Relaxed structures: amorphous SiO2/HfO2 with an oxide layer of 75% Dy and 25% P

Each slab has the added oxide between SiO2 below and HfO2 above. Learned potentials melted, quenched and relaxed it. DFT then relaxed only its middle, for up to 12 steps.

A slab (Dy6Hf24O110P2Si24), relaxed in r2SCAN:
166
Lattice="10.5 0 0 0 10.5 0 0 0 29" pbc="T T F"
O 6.88 1.986 5.103
O 9.453 3.037 5.092
O 0.9 5.006 5.196
O 8.8 5.603 5.317
O 7.811 8.13 5.338
O 8.746 0.333 5.476
O 3.539 5.602 5.494
O 6.226 5.941 5.596
Si 8.409 1.913 5.679
Si 9.922 4.499 5.712
O 1.839 7.519 5.707
O 4.389 0.881 5.755
O 4.967 3.49 5.801
Si 7.684 6.596 5.939
Si 5.539 1.998 6.026
Si 2.026 5.938 5.96
O 10.185 8.838 6.025
O 2.057 10.131 6.007
Si 4.941 5.082 6.112
Si 8.664 9.329 6.086
Si 1.22 8.806 6.449
Si 3.386 0.126 6.796
O 8.416 2.32 7.25
O 10.035 4.465 7.341
O 3.985 9.291 7.482
O 5.978 1.661 7.571
O 1.813 5.718 7.561
O 7.998 6.759 7.554
O 8.048 9.364 7.606
O 4.933 5.23 7.716
O 3.024 1.074 8.04
O 1.68 3.224 8.138
O 1.264 8.725 8.071
Si 0.859 4.606 8.255
O 5.887 7.891 8.265
Si 7.259 2.281 8.365
Si 7.469 8.053 8.406
Si 4.512 8.521 8.784
O 6.732 3.719 8.875
Si 2.735 2.357 8.955
Si 5.23 4.321 9.03
O 4.097 3.18 9.229
O 3.286 7.745 9.493
O 7.959 1.504 9.553
Si 1.749 8.383 9.557
O 0.334 4.965 9.729
O 7.726 8.219 9.993
O 5.276 9.446 10.01
O 1.85 9.842 10.208
O 2.009 1.922 10.33
O 5.273 5.197 10.369
O 0.955 7.426 10.57
Si 1.254 0.639 10.934
O 10.142 0.692 10.896
Si 6.655 9.218 10.861
Si 8.559 1.166 11.02
Dy 9.721 6.163 11.154
O 7.559 10.423 11.379
Si 5.77 5.265 11.922
O 7.311 6.015 11.865
O 8.405 2.328 12.066
O 6.307 8.431 12.248
Dy 2.396 6.667 12.304
O 1.908 0.485 12.433
O 4.707 6.346 12.513
O 8.911 7.866 12.641
O 6.011 3.965 12.783
O 3.622 8.953 12.771
Si 7.431 7.349 12.853
O 0.282 5.889 13.001
O 2.583 4.724 13.215
O 1.273 8.715 13.212
P 2.382 9.767 13.287
Dy 7.542 2.927 13.885
Hf 4.859 7.783 14.083
O 6.749 7.112 14.279
O 9.245 4.143 14.383
O 9.22 0.415 14.541
Si 10.211 5.41 14.52
O 6.707 0.391 14.565
O 3.161 6.779 14.596
Dy 9.953 8.652 14.585
O 2.777 10.426 14.58
Si 2.641 5.207 14.716
O 9.543 6.674 15.214
O 5.41 2.421 15.279
P 7.98 0.256 15.392
O 1.161 5.134 15.492
Dy 4.558 0.41 15.693
O 3.647 4.424 15.701
O 5.11 8.831 15.735
O 1.103 8.8 15.916
Si 5.069 3.784 15.984
O 6.297 4.824 15.979
O 8.104 9.384 16.106
O 7.894 1.401 16.483
O 3.141 0.59 17.46
Dy 6.57 8.57 17.56
O 5.161 3.407 17.667
O 2.554 6.832 17.703
Hf 1.365 8.552 17.717
O 5.713 0.181 17.772
O 0.127 3.353 17.787
O 5.177 6.862 17.766
O 0.418 0.036 17.914
O 2.568 3.516 17.863
Hf 6.433 5.301 17.938
O 0.072 6.957 17.853
Hf 1.359 5.217 18.015
Hf 6.752 1.927 18.117
Hf 1.596 1.74 18.157
O 7.805 6.623 18.233
O 7.703 3.783 18.47
O 8.301 8.981 18.996
O 2.939 8.926 19.114
Hf 4.189 0.042 19.24
O 8.271 1.489 19.297
Hf 9.438 3.333 19.326
Hf 3.913 7.086 19.271
Hf 9.334 7.191 19.335
Hf 3.908 3.547 19.401
Hf 9.57 10.432 19.366
O 2.744 5.271 19.616
O 2.897 1.717 19.705
O 10.399 5.201 19.701
O 5.373 8.754 19.738
O 0.25 1.761 19.837
O 5.469 1.841 19.773
O 5.386 5.142 19.755
O 0.22 8.707 19.825
O 9.5 3.485 21.448
O 9.499 6.988 21.448
O 4.251 3.489 21.456
O 4.251 6.989 21.455
O 4.252 10.492 21.456
O 9.501 10.489 21.452
O 1.531 3.491 21.643
O 6.78 3.492 21.649
O 1.53 6.989 21.648
O 1.532 10.488 21.647
O 6.78 6.993 21.655
O 6.781 10.494 21.65
Hf 0.416 1.739 21.929
Hf 5.666 1.742 21.939
Hf 0.418 5.238 21.93
Hf 5.668 5.242 21.94
Hf 0.418 8.739 21.931
Hf 5.669 8.743 21.938
Hf 3.002 3.489 23.039
Hf 8.256 3.489 23.037
Hf 3.004 6.988 23.04
Hf 8.258 6.989 23.039
Hf 3.004 10.489 23.039
Hf 8.255 10.491 23.038
O 4.301 1.739 23.416
O 9.554 1.74 23.408
O 4.302 5.24 23.414
O 9.554 5.237 23.405
O 4.302 8.739 23.411
O 9.554 8.734 23.407
O 1.859 1.742 23.455
O 7.11 1.743 23.463
O 1.859 5.239 23.46
O 7.112 5.24 23.466
O 1.86 8.74 23.461
O 7.112 8.745 23.465

A slab (Dy6Hf24O110P2Si24), relaxed in r2SCAN:
166
Lattice="10.5 0 0 0 10.5 0 0 0 30" pbc="T T F"
O 8.882 0.385 5.258
O 0.942 1.291 5.352
O 3.593 0.827 5.485
O 0.524 9.231 5.481
O 6.196 0.616 5.571
O 0.556 6.672 5.713
Si 10.387 0.167 5.838
O 2.601 3.229 5.994
Si 7.65 1.052 6.104
Si 2.325 1.642 6.095
O 7.774 2.646 6.051
O 9.667 4.363 6.21
O 2.803 8.039 6.217
Si 1.197 8.036 6.334
O 5.389 7.23 6.4
Si 4.857 0.524 6.469
O 7.023 5.058 6.474
Si 8.195 3.984 6.83
O 4.294 5.002 6.805
Si 0.125 5.529 6.779
Si 5.708 5.776 7.062
Si 4.173 8.086 7.078
Si 2.924 4.26 7.209
O 4.696 9.592 7.17
O 10.269 0.291 7.449
O 1.544 5.079 7.439
O 7.701 0.554 7.656
O 2.305 1.253 7.698
O 4.858 1.587 7.727
O 9.619 6.216 7.873
O 0.794 8.129 7.931
O 8.339 3.732 8.427
O 8.791 8.791 8.353
Si 8.999 10.402 8.359
Si 3.509 1.893 8.604
O 3.242 3.494 8.614
O 5.988 5.991 8.65
O 3.883 7.493 8.572
Si 9.894 7.629 8.609
Si 4.981 6.881 9.57
O 9.325 0.464 9.829
O 3.322 1.162 10.039
Si 8.85 3.841 9.992
O 10.474 3.582 10.149
O 10.036 7.403 10.186
O 5.61 8.196 10.239
O 6.983 10.464 10.632
O 8.109 2.574 10.722
O 8.537 5.306 10.716
O 4.322 5.923 10.654
Si 8.265 0.968 10.962
Si 6.612 8.984 11.191
Si 2.359 0.733 11.299
O 2.123 4.644 11.315
Si 9.03 6.765 11.319
O 1.302 10.065 11.327
O 7.853 7.975 11.44
Si 0.911 3.567 11.49
O 1.688 2.147 11.838
Si 3.62 5.015 11.752
O 4.497 3.608 11.958
O 8.772 0.497 12.434
O 3.483 0.42 12.515
O 5.838 9.333 12.611
O 6.394 2.104 12.678
O 10.443 3.885 12.727
O 9.812 7.006 12.68
Dy 10.264 9.212 12.699
P 5.714 3.413 12.986
O 6.576 4.662 12.995
O 3.717 5.853 13.141
Si 4.451 9.851 13.336
O 3.621 8.547 13.792
Dy 7.164 0.575 14.13
Dy 3.111 2.068 14.303
O 2.228 4.119 14.294
O 1.141 9.283 14.318
O 5.037 3.318 14.377
O 4.962 0.287 14.525
Si 3.003 5.508 14.569
Hf 10.446 3.673 14.691
O 8.636 9.328 14.688
Si 2.357 8.412 14.833
O 1.975 6.77 14.945
O 0.702 1.929 15.028
Dy 6.489 5.409 15.097
O 8.457 4 15.389
O 7.456 7.317 15.593
O 4.17 5.557 15.702
P 8.551 8.338 15.861
O 7.495 1.374 16.024
O 9.905 7.622 16.076
O 0.736 4.615 16.22
O 2.84 8.829 16.302
O 3.201 1.738 16.352
Hf 0.599 6.303 17.008
Dy 1.13 1.272 17.103
O 6.26 4.66 17.146
O 8.315 9.135 17.2
Hf 7.959 3.504 17.292
O 5.489 10.308 17.744
Hf 7.439 0.509 17.827
O 9.214 5.033 17.839
Hf 4.424 5.452 17.809
O 5.2 7.263 17.794
Hf 4.121 8.867 17.845
O 9.122 1.855 17.852
O 2.501 6.523 17.931
Hf 4.403 1.689 17.995
O 6.382 2.209 18.236
O 3.586 3.57 18.19
O 2.85 0.164 18.276
O 0.906 2.838 18.608
O 0.195 6.952 18.886
O 0.314 0.099 18.953
Dy 9.596 8.785 19.591
O 8.232 0.176 19.811
Hf 9.892 1.793 19.789
Hf 9.573 5.367 19.782
O 3.696 8.652 19.825
Hf 2.39 3.433 19.892
O 3.845 5.415 19.892
O 3.848 1.738 19.968
O 8.596 3.508 20.026
Hf 2.167 6.897 19.987
O 8.341 6.925 20.144
Hf 2.12 10.439 20.143
O 1.146 5.088 20.292
O 1.206 8.66 20.459
O 1.302 1.742 20.74
O 5.774 3.503 21.237
O 5.744 10.481 21.245
O 5.731 7.007 21.284
O 9.157 1.676 21.743
O 9.131 8.866 21.734
Hf 4.815 1.753 21.83
O 3.298 3.532 21.819
O 9.134 5.211 21.797
Hf 4.789 5.255 21.809
O 3.227 6.991 21.824
Hf 4.78 8.735 21.815
O 3.302 10.44 21.853
Hf 7.679 3.495 22.099
Hf 7.678 6.999 22.099
Hf 7.679 10.496 22.102
O 6.789 1.746 22.724
O 6.79 5.247 22.717
O 6.788 8.746 22.726
O 0.764 3.486 22.755
O 0.763 6.992 22.758
O 0.763 10.49 22.767
Hf 10.2 1.744 23.471
Hf 10.202 5.245 23.459
Hf 10.201 8.745 23.467
O 3.841 1.742 23.645
O 3.843 5.246 23.643
Hf 2.514 3.491 23.692
Hf 2.515 6.993 23.694
O 3.845 8.745 23.655
Hf 2.516 10.49 23.697
O 8.986 3.494 23.818
O 8.985 6.989 23.814
O 8.984 10.49 23.825
O 1.475 1.745 24.541
O 1.476 5.239 24.531
O 1.474 8.739 24.539

A slab (Dy6Hf24O110P2Si24), relaxed in r2SCAN:
166
Lattice="10.5 0 0 0 10.5 0 0 0 29" pbc="T T F"
O 8.595 2.858 5.016
O 0.786 3.398 5.192
O 10.207 0.818 5.28
O 5.875 2.416 5.337
O 2.65 5.409 5.354
O 3.262 2.797 5.49
Si 10.053 2.413 5.618
O 3.583 8.041 5.564
O 1.741 9.798 5.556
O 4.184 0.282 5.776
Si 7.246 3.088 5.917
Si 2.167 3.931 5.895
Si 4.482 1.883 6.021
O 9.866 8.601 5.974
O 5.073 6.066 6.128
Si 0.245 10.005 6.09
O 7.181 4.684 6.199
Si 3.532 6.531 6.168
O 7.477 7.368 6.165
Si 3.209 9.513 6.151
Si 6.567 6.095 6.702
Si 8.673 8.107 6.998
O 10.048 2.59 7.228
O 7.49 2.323 7.326
O 2.063 4.099 7.529
O 4.572 2.184 7.61
O 2.935 6.519 7.688
O 0.291 10.341 7.68
O 3.147 9.309 7.754
O 8.343 9.506 7.793
Si 8.811 2.454 8.248
O 6.499 6.269 8.323
O 8.938 7.068 8.267
Si 2.335 5.307 8.6
Si 9.527 10.202 8.69
O 8.992 1.134 9.148
Si 5.029 1.891 9.117
O 5.007 0.272 9.232
Si 3.828 9.6 9.252
O 8.726 3.628 9.361
O 0.925 5.445 9.375
Si 7.771 6.597 9.357
O 6.323 2.802 9.503
O 3.496 5.045 9.69
O 4.43 8.332 10.027
O 9.728 9.351 10.066
O 3.978 2.505 10.182
O 2.623 10.219 10.169
Si 7.393 3.742 10.291
O 7.301 5.376 10.39
O 7.422 7.913 10.371
O 9.504 6.779 10.582
Si 3.775 3.959 10.843
Si 0.368 5.894 10.834
Si 8.955 8.27 11.012
O 1.521 6.933 11.322
O 0.982 1.314 11.517
Dy 5.33 7.203 11.541
Si 2.084 0.088 11.631
O 5.014 4.747 11.633
O 7.237 3.258 11.826
O 2.485 3.715 11.756
O 10.441 4.844 11.953
Si 1.876 2.365 12.434
O 1.738 9.25 12.468
O 3.061 1.123 12.56
O 8.996 8.477 12.564
Si 6.026 3.916 12.734
Si 1.947 7.636 12.715
O 3.522 7.313 12.964
O 5.012 2.897 13.354
O 5.99 8.197 13.459
O 6.733 4.99 13.716
O 1.243 2.859 13.784
O 0.968 7.11 13.903
O 6.291 0.468 13.987
Dy 0.032 4.569 14.036
O 10.166 0.281 14.172
Si 6.417 9.411 14.442
Dy 9.682 8.294 14.612
Dy 4.272 1.443 14.675
O 8.793 3.329 14.697
O 2.277 0.281 14.9
Dy 8.021 1.287 15.129
Dy 4.371 7.264 15.106
P 0.808 0.382 15.201
O 7.866 9.365 15.16
O 3.045 5.511 15.536
Hf 7.48 4.648 15.572
O 5.277 9.326 15.646
O 6.383 2.801 15.776
O 9.411 5.894 15.787
O 3.161 2.949 15.866
O 5.934 6.065 15.914
O 0.515 1.646 16.034
O 0.537 9.552 16.054
P 3.009 4.321 16.486
O 1.511 4.422 17.114
O 7.031 0.743 17.365
O 4.444 0.845 17.405
Hf 10.379 6.027 17.431
O 4.177 7.749 17.399
O 4.164 4.409 17.539
O 9.413 7.865 17.494
O 9.491 4.121 17.571
O 6.847 4.404 17.651
O 6.706 7.804 17.749
Hf 5.712 9.564 17.736
Hf 5.758 2.507 17.776
O 9.832 0.645 17.9
Hf 0.322 2.543 17.852
Hf 5.613 6.076 18.002
O 1.375 7.265 18.115
Hf 0.331 9.287 18.058
O 1.882 2.125 18.84
O 2.031 9.682 18.935
Hf 3.317 0.876 19.149
Hf 3.122 7.828 19.09
Hf 8.289 0.767 19.172
O 7.202 2.495 19.219
Hf 8.247 4.272 19.219
Hf 8.147 7.796 19.195
O 7.142 9.618 19.332
O 9.705 5.993 19.366
O 7.126 6.026 19.485
O 4.488 9.478 19.461
O 4.642 2.332 19.553
O 9.684 2.581 19.61
O 4.356 6.297 19.58
O 9.646 9.367 19.666
O 3.288 0.778 21.261
O 8.538 0.784 21.255
O 3.284 4.281 21.259
O 8.533 4.283 21.256
O 3.286 7.781 21.262
O 8.536 7.775 21.259
O 5.815 0.778 21.448
O 5.811 4.278 21.449
O 5.813 7.778 21.45
O 0.563 0.776 21.457
O 0.561 4.278 21.461
O 0.563 7.772 21.46
Hf 4.697 2.527 21.74
Hf 9.949 2.527 21.743
Hf 4.697 6.028 21.739
Hf 9.947 6.025 21.749
Hf 4.697 9.528 21.743
Hf 9.95 9.525 21.742
Hf 2.034 0.775 22.846
Hf 7.285 0.778 22.838
Hf 2.035 4.275 22.847
Hf 7.281 4.277 22.84
Hf 2.035 7.774 22.849
Hf 7.282 7.776 22.841
O 3.328 2.527 23.212
O 8.576 2.53 23.211
O 3.331 6.028 23.215
O 8.576 6.027 23.22
O 3.328 9.53 23.218
O 8.576 9.53 23.209
O 0.886 2.526 23.273
O 6.134 2.527 23.266
O 0.888 6.025 23.279
O 6.135 6.028 23.264
O 0.886 9.524 23.272
O 6.136 9.528 23.267

A slab (Dy6Hf24O110P2Si24), relaxed in r2SCAN:
166
Lattice="10.5 0 0 0 10.5 0 0 0 29" pbc="T T F"
O 8.186 3.61 5.048
O 2.804 2.815 5.067
O 5.684 2.677 5.214
O 4.209 0.537 5.278
O 9.304 6.249 5.305
O 7.726 0.898 5.432
O 0.268 4.088 5.388
O 0.856 7.983 5.49
Si 4.201 2.12 5.64
Si 7.235 2.443 5.723
Si 9.264 4.665 5.721
O 8.827 8.846 5.731
O 6.186 9.282 5.711
O 3.549 8.567 5.798
Si 1.425 3.113 5.959
Si 9.853 7.605 6.041
Si 4.667 9.713 6.099
Si 7.643 9.903 6.124
O 0.707 1.694 6.352
Si 2.077 8.446 6.473
O 1.689 9.894 7.078
O 4.124 2.274 7.246
O 7.365 2.613 7.345
O 1.978 3.761 7.344
O 8.797 4.752 7.276
Si 0.971 0.713 7.635
O 2.145 7.383 7.706
O 10.065 7.369 7.667
O 4.688 10.034 7.687
O 7.71 10.076 7.734
Si 2.926 2.761 8.213
Si 7.881 3.848 8.263
O 10.11 0.345 8.398
O 1.993 1.491 8.643
Si 0.854 7.152 8.67
Si 8.682 10.342 8.963
O 6.741 4.606 9.113
O 1.051 5.652 9.152
Si 4.532 9.333 9.199
O 9.004 3.313 9.343
O 4.383 7.667 9.365
O 3.045 3.674 9.567
O 8.914 8.951 9.753
O 0.894 8.181 9.937
O 5.972 9.546 9.917
O 3.348 9.961 10.048
O 7.913 0.752 10.07
Si 1.972 4.787 10.165
Si 6.784 4.873 10.715
Si 4.366 6.881 10.797
Si 10.069 8.656 10.822
Si 6.704 0.042 10.926
Si 9.568 3.581 10.852
O 0.663 4.071 10.912
O 3.057 5.844 10.872
O 5.855 6.16 11.02
O 8.385 4.897 11.23
O 5.608 1.177 11.351
O 6.176 3.697 11.6
O 9.684 7.451 11.747
O 0.112 9.923 11.669
Dy 2.337 9.375 11.827
O 9.324 2.387 11.852
O 4.265 7.954 12.034
Si 5.511 2.448 12.305
O 7.199 9.83 12.283
O 3.973 2.813 12.617
Dy 8.949 6.166 13.093
Dy 9.396 0.651 13.194
O 1.419 2.791 13.249
O 2.786 0.5 13.281
Si 2.858 2.097 13.528
O 10.212 4.57 13.634
O 1.724 8.107 13.584
Dy 5.747 8.603 13.613
O 6.34 2.179 13.709
O 7.304 7.212 14.08
P 0.327 3.355 14.281
O 5.224 0.112 14.631
O 9.86 2.25 14.585
O 7.722 0.323 14.71
Si 0.693 8.525 14.701
O 0.412 10.101 14.721
P 6.423 1.066 14.822
O 9.883 7.567 14.888
O 3.236 2.253 15.119
O 3.987 8.338 15.209
O 1.108 3.76 15.509
Dy 2.986 10.419 15.486
O 4.732 4.971 15.856
O 2.422 5.98 15.942
Hf 8.105 7.367 15.946
O 6.277 1.797 16.156
Si 3.087 7.392 16.153
Hf 2.96 4.051 16.271
O 1.65 8.406 16.276
O 7.556 5.561 16.362
O 6.657 8.583 16.456
Hf 5.948 5.135 17.363
O 2.328 0.554 17.506
O 9.818 2.866 17.63
O 3.936 7.449 17.625
O 9.246 7.518 17.717
O 4.391 3.367 17.782
O 1.927 3.587 18.04
O 4.863 10.48 17.953
Hf 5.817 1.871 18.108
O 10.176 10.362 18.065
Hf 0.703 1.732 18.227
Hf 0.528 8.426 18.196
Hf 5.754 8.639 18.207
O 6.768 3.687 18.391
O 1.392 6.702 18.732
O 6.499 6.675 18.681
O 7.439 1.308 19.041
Dy 8.688 3.426 19.272
Hf 3.26 0.105 19.366
O 2.014 9.037 19.444
O 7.328 9.023 19.353
Hf 3.255 3.402 19.492
Hf 3.08 7.129 19.542
Hf 8.368 7.079 19.515
Hf 8.775 10.475 19.526
O 2.07 1.711 19.82
O 4.622 1.812 19.899
O 4.024 5.307 19.858
O 9.363 5.42 19.932
O 9.924 1.668 20.005
O 9.806 8.605 19.993
O 4.489 8.74 19.95
O 3.284 0.035 21.634
O 8.535 0.029 21.634
O 3.281 3.524 21.63
O 8.531 3.532 21.633
O 3.286 7.03 21.629
O 8.534 7.028 21.635
O 0.561 0.028 21.832
O 5.814 0.029 21.825
O 0.559 3.53 21.83
O 5.809 3.527 21.827
O 0.562 7.028 21.823
O 5.812 7.03 21.831
Hf 4.695 1.778 22.118
Hf 9.947 1.778 22.118
Hf 4.699 5.278 22.113
Hf 9.945 5.279 22.118
Hf 4.699 8.78 22.115
Hf 9.948 8.778 22.118
Hf 2.033 0.028 23.219
Hf 7.283 0.028 23.217
Hf 2.033 3.527 23.217
Hf 7.28 3.527 23.218
Hf 2.034 7.027 23.213
Hf 7.284 7.028 23.221
O 0.885 1.779 23.645
O 3.326 1.78 23.593
O 6.133 1.778 23.644
O 8.575 1.781 23.589
O 0.886 5.281 23.643
O 3.328 5.277 23.583
O 6.135 5.278 23.642
O 8.577 5.28 23.593
O 0.887 8.776 23.644
O 3.328 8.78 23.585
O 6.136 8.782 23.645
O 8.578 8.778 23.591

A slab (Dy6Hf24O110P2Si24), relaxed in r2SCAN:
166
Lattice="10.5 0 0 0 10.5 0 0 0 29" pbc="T T F"
O 7.322 1.73 5.049
O 6.641 9.567 5.129
O 9.236 10.458 5.158
O 7.495 7.1 5.315
O 0.609 8.67 5.274
O 7.77 4.581 5.367
O 1.306 0.767 5.518
Si 7.697 0.242 5.601
O 10.034 6.24 5.58
O 4.83 7.526 5.717
O 2.22 6.694 5.774
Si 0.179 10.134 5.812
Si 6.352 8.117 5.861
O 3.028 2.708 5.988
Si 7.357 3.101 5.956
Si 8.454 5.959 5.957
O 4.219 4.967 6.077
Si 0.727 7.261 6.075
Si 3.73 6.478 6.341
O 5.844 3.1 6.573
Si 1.938 1.7 6.69
Si 4.263 3.494 6.744
O 8.655 2.882 6.884
O 7.672 0.173 7.235
O 6.643 8.289 7.444
O 0.143 10.117 7.443
O 0.671 2.4 7.49
O 8.443 6.073 7.59
O 0.541 7.594 7.675
O 2.887 0.908 7.776
O 3.634 6.554 7.939
Si 9.725 2.888 8.072
Si 7.491 9.409 8.244
O 3.903 3.24 8.336
Si 0.024 8.908 8.523
O 10.012 4.357 8.706
O 8.916 8.861 8.799
Si 3.407 1.827 9.01
Si 8.9 5.521 9.05
O 9.811 1.986 9.488
Si 3.555 6.137 9.492
O 6.636 9.871 9.501
O 4.697 1.192 9.693
O 7.568 4.987 9.811
O 0.946 9.205 9.778
O 4.966 5.447 9.858
O 2.133 1.913 9.992
O 2.289 5.218 9.95
O 9.541 6.597 10.092
O 3.418 7.554 10.272
Si 5.69 0.205 10.48
Si 0.597 2.013 10.546
Si 6.24 5.041 10.749
O 4.767 9.635 11.238
O 0.688 3.45 11.324
Si 0.777 9.567 11.346
O 6.042 3.584 11.383
Si 1.667 4.774 11.418
O 0.405 0.646 11.478
O 6.633 1.028 11.473
Si 3.67 8.527 11.496
Si 9.899 6.869 11.665
O 10.217 8.468 11.919
O 0.727 6.003 11.973
O 6.257 6.15 11.962
O 2.251 9.238 12.002
Si 6.572 2.39 12.36
O 2.91 4.639 12.427
O 8.739 6.433 12.706
O 4.051 7.735 12.853
O 7.918 2.688 13.116
O 5.245 2.187 13.347
Si 7.207 6.377 13.336
Dy 4.101 5.702 13.711
O 3.821 0.155 13.876
O 6.782 7.726 14.095
O 6.802 5.101 14.241
P 4.883 1.118 14.439
Hf 3.029 8.782 14.372
O 2.525 6.816 14.749
O 6.153 0.35 14.798
O 0.417 3.742 14.887
Dy 8.575 3.696 14.902
O 1.185 9.295 14.871
O 4.324 1.913 15.595
O 9.324 5.736 15.682
Dy 0.386 7.188 15.753
Dy 6.519 8.972 15.777
O 9.302 1.526 15.883
O 4.244 8.753 15.912
Hf 0.221 0.126 16.079
P 1.053 3.408 16.192
O 9.392 9.046 16.151
O 1.504 1.929 16.263
O 2.277 4.263 16.599
O 7.81 3.501 17.098
O 0.031 3.606 17.417
O 2.007 10.214 17.476
Dy 3.483 1.76 17.586
O 2.132 7.103 17.596
O 7.355 7.476 17.575
O 7.462 0.004 17.651
Dy 8.614 5.5 17.726
Hf 8.571 1.804 17.833
O 4.6 3.756 17.797
O 4.707 7.007 17.809
O 4.731 10.457 17.813
O 10.061 7.234 17.868
O 10.043 0.196 18.028
Hf 3.445 5.425 18.034
Hf 3.489 8.769 17.951
Hf 8.739 8.902 18.181
O 1.833 1.901 19.215
O 7.06 1.956 19.231
Hf 6.03 0.135 19.31
Hf 5.884 3.62 19.325
O 1.931 5.189 19.33
O 7.014 5.324 19.267
Hf 0.868 7.04 19.341
Hf 6.086 7.158 19.309
Hf 0.658 3.547 19.422
Hf 1.02 10.496 19.378
O 2.055 8.771 19.573
O 9.69 2.129 19.682
O 9.918 5.323 19.726
O 4.662 8.802 19.726
O 7.222 8.904 19.651
O 4.624 1.845 19.765
O 4.535 5.391 19.808
O 10.008 8.873 19.814
O 0.514 0.119 21.438
O 5.763 0.119 21.427
O 0.512 3.617 21.434
O 5.761 3.622 21.427
O 0.514 7.123 21.433
O 5.762 7.118 21.425
O 3.235 0.122 21.62
O 8.488 0.12 21.628
O 3.232 3.62 21.619
O 8.486 3.621 21.627
O 3.236 7.12 21.627
O 8.485 7.123 21.622
Hf 4.351 1.872 21.907
Hf 9.603 1.871 21.919
Hf 4.349 5.369 21.909
Hf 9.599 5.373 21.913
Hf 4.352 8.872 21.907
Hf 9.604 8.87 21.918
Hf 1.77 0.119 23.019
Hf 7.015 0.118 23.013
Hf 1.765 3.618 23.017
Hf 7.013 3.62 23.014
Hf 1.765 7.12 23.018
Hf 7.012 7.119 23.012
O 0.471 1.871 23.395
O 2.915 1.87 23.436
O 5.719 1.873 23.381
O 8.16 1.87 23.44
O 0.468 5.374 23.385
O 2.91 5.366 23.438
O 5.715 5.371 23.384
O 8.158 5.372 23.437
O 0.473 8.869 23.393
O 2.916 8.873 23.436
O 5.72 8.871 23.381
O 8.162 8.868 23.44
